Relaxed crystal structures

LiGaO2 (I-42d), relaxed in HSE06:
{"group": "I-42d", "cell": {"a": 4.458, "c": 8.673}, "sites": [["Ga", "4a", 0, 0, 0], ["Li", "4b", 0, 0, 0.5], ["O", "8d", 0.2253, 0.25, 0.125]]}

LiZnGaO3 (C222), relaxed in HSE06:
{"group": "C222", "cell": {"a": 13.233, "b": 4.458, "c": 4.518}, "sites": [["Zn", "2a", 0, 0, 0], ["Zn", "2c", 0.5, 0, 0.5], ["Li", "4e", 0.3304, 0, 0], ["Ga", "4f", 0.169, 0, 0.5], ["O", "8l", 0.0883, 0.2386, 0.2589], ["O", "4k", 0.25, 0.25, 0.7271]]}

Li2CdGa2O5 (C222), relaxed in HSE06:
{"group": "C222", "cell": {"a": 22.469, "b": 4.609, "c": 4.568}, "sites": [["Cd", "2a", 0, 0, 0], ["Cd", "2c", 0.5, 0, 0.5], ["Li", "4e", 0.3886, 0, 0], ["Ga", "4f", 0.1105, 0, 0.5], ["Ga", "4e", 0.2034, 0, 0], ["Li", "4f", 0.296, 0, 0.5], ["O", "8l", 0.0641, 0.2388, 0.2643], ["O", "8l", 0.1575, 0.2225, 0.7469], ["O", "4k", 0.25, 0.25, 0.2202]]}

LiZnGaO3 (P21), relaxed in HSE06:
{"group": "P2_1", "cell": {"a": 5.569, "b": 5.062, "c": 5.518, "beta": 120}, "sites": [["Zn", "2a", 0.3235, 0, -0.0149], ["Li", "2a", -0.0049, 0.0022, 0.3386], ["Ga", "2a", 0.6734, -0.0029, 0.6668], ["O", "2a", 0.3394, 0.3907, 0.0203], ["O", "2a", 0.018, 0.3861, 0.3332], ["O", "2a", 0.6439, 0.3675, 0.6515]]}

LiZnGaO3 (Cmc21), relaxed in HSE06:
{"group": "Cmc2_1", "cell": {"a": 3.155, "b": 16.65, "c": 5.136}, "sites": [["Ga", "4a", 0, 0.0542, 0], ["Li", "4a", 0, 0.3878, -0.0121], ["Zn", "4a", 0, 0.7271, 0.003], ["O", "4a", 0, 0.048, 0.3597], ["O", "4a", 0, 0.3947, 0.391], ["O", "4a", 0, 0.7196, 0.3786]]}

Li2ZnGa2O5 (Cmc21), relaxed in HSE06:
{"group": "Cmc2_1", "cell": {"a": 3.115, "b": 27.599, "c": 5.085}, "sites": [["Ga", "4a", 0, 0.0328, 0], ["Li", "4a", 0, 0.4341, -0.0048], ["Li", "4a", 0, 0.632, 0], ["Ga", "4a", 0, 0.8365, 0.0142], ["Zn", "4a", 0, 0.2303, 0.0047], ["O", "4a", 0, 0.0299, 0.3653], ["O", "4a", 0, 0.4367, 0.39], ["O", "4a", 0, 0.6351, 0.3911], ["O", "4a", 0, 0.834, 0.3724], ["O", "4a", 0, 0.229, 0.397]]}

Li2ZnGa2O5 (Cm), relaxed in HSE06:
{"group": "Cm", "cell": {"a": 27.628, "b": 3.131, "c": 5.096, "beta": 89.78}, "sites": [["Li", "2a", 0, 0, 0.5], ["Li", "2a", 0.0648, 0, -0.0107], ["Ga", "2a", 0.5963, 0, 0.494], ["Zn", "2a", 0.6591, 0, -0.002], ["Li", "2a", 0.1914, 0, 0.4956], ["Ga", "2a", 0.2604, 0, 0.0059], ["Zn", "2a", 0.7959, 0, 0.5062], ["Li", "2a", 0.8648, 0, 0.0058], ["Ga", "2a", 0.3997, 0, 0.5168], ["Ga", "2a", 0.4642, 0, 0.0069], ["O", "2a", -0.0083, 0, 0.8901], ["O", "2a", 0.0646, 0, 0.38], ["O", "2a", 0.5951, 0, 0.8546], ["O", "2a", 0.6594, 0, 0.3782], ["O", "2a", 0.2003, 0, 0.879], ["O", "2a", 0.2657, 0, 0.3655], ["O", "2a", 0.7946, 0, 0.897], ["O", "2a", 0.8669, 0, 0.4085], ["O", "2a", 0.3998, 0, 0.8784], ["O", "2a", 0.4599, 0, 0.3711]]}

LiGaO2 (Cm), relaxed in HSE06:
{"group": "Cm", "cell": {"a": 27.428, "b": 3.098, "c": 5.044, "beta": 90.32}, "sites": [["Ga", "2a", 0, 0, 0.505], ["Ga", "2a", 0.067, 0, 0.013], ["Li", "2a", 0.604, 0, 0.4958], ["Ga", "2a", 0.6707, 0, 0.022], ["Li", "2a", 0.1978, 0, 0.4956], ["Li", "2a", 0.2664, 0, -0.0097], ["Ga", "2a", 0.7997, 0, 0.495], ["Ga", "2a", 0.8663, 0, -0.0003], ["Li", "2a", 0.3993, 0, 0.4962], ["Li", "2a", 0.466, 0, 0.0009], ["O", "2a", 0.0051, 0, 0.8729], ["O", "2a", 0.0629, 0, 0.3752], ["O", "2a", 0.6005, 0, 0.9025], ["O", "2a", 0.6662, 0, 0.3725], ["O", "2a", 0.1966, 0, 0.8835], ["O", "2a", 0.2695, 0, 0.3829], ["O", "2a", 0.8036, 0, 0.8632], ["O", "2a", 0.8635, 0, 0.3666], ["O", "2a", 0.3983, 0, 0.892], ["O", "2a", 0.4688, 0, 0.3963]]}

LiGaO2 (Cm), relaxed in HSE06:
{"group": "Cm", "cell": {"a": 38.454, "b": 3.096, "c": 5.035, "beta": 90.24}, "sites": [["Ga", "2a", 0, 0, 0.505], ["Ga", "2a", 0.0479, 0, 0.0119], ["Li", "2a", 0.5743, 0, 0.4948], ["Ga", "2a", 0.622, 0, 0.0192], ["Li", "2a", 0.1414, 0, 0.4921], ["Li", "2a", 0.1903, 0, -0.0147], ["Ga", "2a", 0.714, 0, 0.4895], ["Ga", "2a", 0.7614, 0, -0.0068], ["Li", "2a", 0.2853, 0, 0.4895], ["Li", "2a", 0.3326, 0, -0.007], ["Ga", "2a", 0.857, 0, 0.499], ["Ga", "2a", 0.9045, 0, 0.0017], ["Li", "2a", 0.4282, 0, 0.4982], ["Li", "2a", 0.4758, 0, 0.0013], ["O", "2a", 0.0035, 0, 0.8734], ["O", "2a", 0.0448, 0, 0.3747], ["O", "2a", 0.5716, 0, 0.9007], ["O", "2a", 0.6185, 0, 0.3701], ["O", "2a", 0.1403, 0, 0.8799], ["O", "2a", 0.1922, 0, 0.3782], ["O", "2a", 0.7166, 0, 0.8583], ["O", "2a", 0.7594, 0, 0.3608], ["O", "2a", 0.2842, 0, 0.8849], ["O", "2a", 0.3349, 0, 0.388], ["O", "2a", 0.8597, 0, 0.8668], ["O", "2a", 0.9023, 0, 0.3693], ["O", "2a", 0.4274, 0, 0.8941], ["O", "2a", 0.4776, 0, 0.3971]]}

LiGaO2 (Cm), relaxed in r2SCAN:
{"group": "Cm", "cell": {"a": 49.397, "b": 3.089, "c": 5.019, "beta": 90.2}, "sites": [["Ga", "2a", 0, 0, 0.505], ["Ga", "2a", 0.0373, 0, 0.0113], ["Li", "2a", 0.5578, 0, 0.495], ["Ga", "2a", 0.5949, 0, 0.0163], ["Li", "2a", 0.1101, 0, 0.4885], ["Li", "2a", 0.1479, 0, -0.0191], ["Ga", "2a", 0.6663, 0, 0.4849], ["Ga", "2a", 0.7032, 0, -0.0119], ["Li", "2a", 0.2219, 0, 0.4842], ["Li", "2a", 0.2586, 0, -0.0128], ["Ga", "2a", 0.7775, 0, 0.493], ["Ga", "2a", 0.8145, 0, -0.0048], ["Li", "2a", 0.3331, 0, 0.4919], ["Li", "2a", 0.3699, 0, -0.005], ["Ga", "2a", 0.8888, 0, 0.5006], ["Ga", "2a", 0.9258, 0, 0.0028], ["Li", "2a", 0.4443, 0, 0.4994], ["Li", "2a", 0.4813, 0, 0.0015], ["O", "2a", 0.0027, 0, 0.8747], ["O", "2a", 0.0349, 0, 0.3757], ["O", "2a", 0.5557, 0, 0.8976], ["O", "2a", 0.5922, 0, 0.3682], ["O", "2a", 0.1092, 0, 0.8748], ["O", "2a", 0.1492, 0, 0.373], ["O", "2a", 0.6682, 0, 0.8549], ["O", "2a", 0.7017, 0, 0.357], ["O", "2a", 0.2209, 0, 0.8784], ["O", "2a", 0.2602, 0, 0.3811], ["O", "2a", 0.7795, 0, 0.8622], ["O", "2a", 0.8128, 0, 0.3643], ["O", "2a", 0.3323, 0, 0.8862], ["O", "2a", 0.3714, 0, 0.389], ["O", "2a", 0.8908, 0, 0.8698], ["O", "2a", 0.924, 0, 0.3718], ["O", "2a", 0.4436, 0, 0.8939], ["O", "2a", 0.4824, 0, 0.3963]]}

LiGaO2 (Cm), relaxed in r2SCAN:
{"group": "Cm", "cell": {"a": 60.41, "b": 3.088, "c": 5.016, "beta": 90.16}, "sites": [["Ga", "2a", 0, 0, 0.505], ["Ga", "2a", 0.0305, 0, 0.0109], ["Li", "2a", 0.5473, 0, 0.4946], ["Ga", "2a", 0.5777, 0, 0.0155], ["Li", "2a", 0.0901, 0, 0.4874], ["Li", "2a", 0.121, 0, -0.021], ["Ga", "2a", 0.636, 0, 0.4827], ["Ga", "2a", 0.6663, 0, -0.0145], ["Li", "2a", 0.1815, 0, 0.4815], ["Li", "2a", 0.2115, 0, -0.0161], ["Ga", "2a", 0.727, 0, 0.4893], ["Ga", "2a", 0.7572, 0, -0.0089], ["Li", "2a", 0.2725, 0, 0.4877], ["Li", "2a", 0.3026, 0, -0.0098], ["Ga", "2a", 0.818, 0, 0.4958], ["Ga", "2a", 0.8483, 0, -0.0025], ["Li", "2a", 0.3635, 0, 0.4941], ["Li", "2a", 0.3936, 0, -0.0034], ["Ga", "2a", 0.909, 0, 0.502], ["Ga", "2a", 0.9393, 0, 0.0038], ["Li", "2a", 0.4545, 0, 0.5001], ["Li", "2a", 0.4847, 0, 0.0017], ["O", "2a", 0.0022, 0, 0.8749], ["O", "2a", 0.0286, 0, 0.3755], ["O", "2a", 0.5456, 0, 0.8969], ["O", "2a", 0.5753, 0, 0.3676], ["O", "2a", 0.0893, 0, 0.8737], ["O", "2a", 0.122, 0, 0.3711], ["O", "2a", 0.6376, 0, 0.8529], ["O", "2a", 0.6649, 0, 0.3546], ["O", "2a", 0.1807, 0, 0.8756], ["O", "2a", 0.2128, 0, 0.3778], ["O", "2a", 0.7286, 0, 0.8587], ["O", "2a", 0.7559, 0, 0.3604], ["O", "2a", 0.2717, 0, 0.8818], ["O", "2a", 0.3038, 0, 0.3842], ["O", "2a", 0.8196, 0, 0.8651], ["O", "2a", 0.8469, 0, 0.3668], ["O", "2a", 0.3628, 0, 0.8883], ["O", "2a", 0.3948, 0, 0.3906], ["O", "2a", 0.9107, 0, 0.8713], ["O", "2a", 0.9378, 0, 0.373], ["O", "2a", 0.4538, 0, 0.8947], ["O", "2a", 0.4856, 0, 0.3967]]}

LiGaO2 (Cm), relaxed in HSE06:
{"group": "Cm", "cell": {"a": 60.511, "b": 3.094, "c": 5.026, "beta": 90.16}, "sites": [["Ga", "2a", 0, 0, 0.505], ["Ga", "2a", 0.0305, 0, 0.0109], ["Li", "2a", 0.5473, 0, 0.4939], ["Ga", "2a", 0.5776, 0, 0.0169], ["Li", "2a", 0.09, 0, 0.489], ["Li", "2a", 0.1211, 0, -0.0192], ["Ga", "2a", 0.6361, 0, 0.4846], ["Ga", "2a", 0.6663, 0, -0.0127], ["Li", "2a", 0.1815, 0, 0.483], ["Li", "2a", 0.2116, 0, -0.0148], ["Ga", "2a", 0.7271, 0, 0.4907], ["Ga", "2a", 0.7573, 0, -0.0076], ["Li", "2a", 0.2725, 0, 0.4886], ["Li", "2a", 0.3026, 0, -0.0091], ["Ga", "2a", 0.8181, 0, 0.4965], ["Ga", "2a", 0.8483, 0, -0.0018], ["Li", "2a", 0.3635, 0, 0.4944], ["Li", "2a", 0.3936, 0, -0.0033], ["Ga", "2a", 0.909, 0, 0.5022], ["Ga", "2a", 0.9393, 0, 0.004], ["Li", "2a", 0.4544, 0, 0.5], ["Li", "2a", 0.4847, 0, 0.0017], ["O", "2a", 0.0022, 0, 0.8739], ["O", "2a", 0.0284, 0, 0.3743], ["O", "2a", 0.5455, 0, 0.899], ["O", "2a", 0.5753, 0, 0.368], ["O", "2a", 0.0892, 0, 0.8769], ["O", "2a", 0.1222, 0, 0.374], ["O", "2a", 0.6377, 0, 0.8538], ["O", "2a", 0.6649, 0, 0.3554], ["O", "2a", 0.1807, 0, 0.8784], ["O", "2a", 0.2129, 0, 0.3803], ["O", "2a", 0.7287, 0, 0.8591], ["O", "2a", 0.7558, 0, 0.3607], ["O", "2a", 0.2717, 0, 0.8842], ["O", "2a", 0.3039, 0, 0.3862], ["O", "2a", 0.8197, 0, 0.8649], ["O", "2a", 0.8468, 0, 0.3665], ["O", "2a", 0.3627, 0, 0.89], ["O", "2a", 0.3949, 0, 0.392], ["O", "2a", 0.9108, 0, 0.8706], ["O", "2a", 0.9378, 0, 0.3722], ["O", "2a", 0.4538, 0, 0.8959], ["O", "2a", 0.4856, 0, 0.3978]]}

LiGaO2 (P41212), relaxed in HSE06:
{"group": "P4_12_12", "cell": {"a": 5.312, "c": 6.352}, "sites": [["Ga", "4a", 0.1749, 0.1749, 0], ["Li", "4a", 0.8156, 0.8156, 0], ["O", "8b", 0.3266, 0.3007, 0.7628]]}

LiGaO2 (Pmc21), relaxed in HSE06:
{"group": "Pmc2_1", "cell": {"a": 3.09, "b": 5.511, "c": 5.013}, "sites": [["Ga", "2a", 0, 0.1661, 0], ["Li", "2b", 0.5, 0.6655, -0.0046], ["O", "2a", 0, 0.1487, 0.3692], ["O", "2b", 0.5, 0.6766, 0.3909]]}
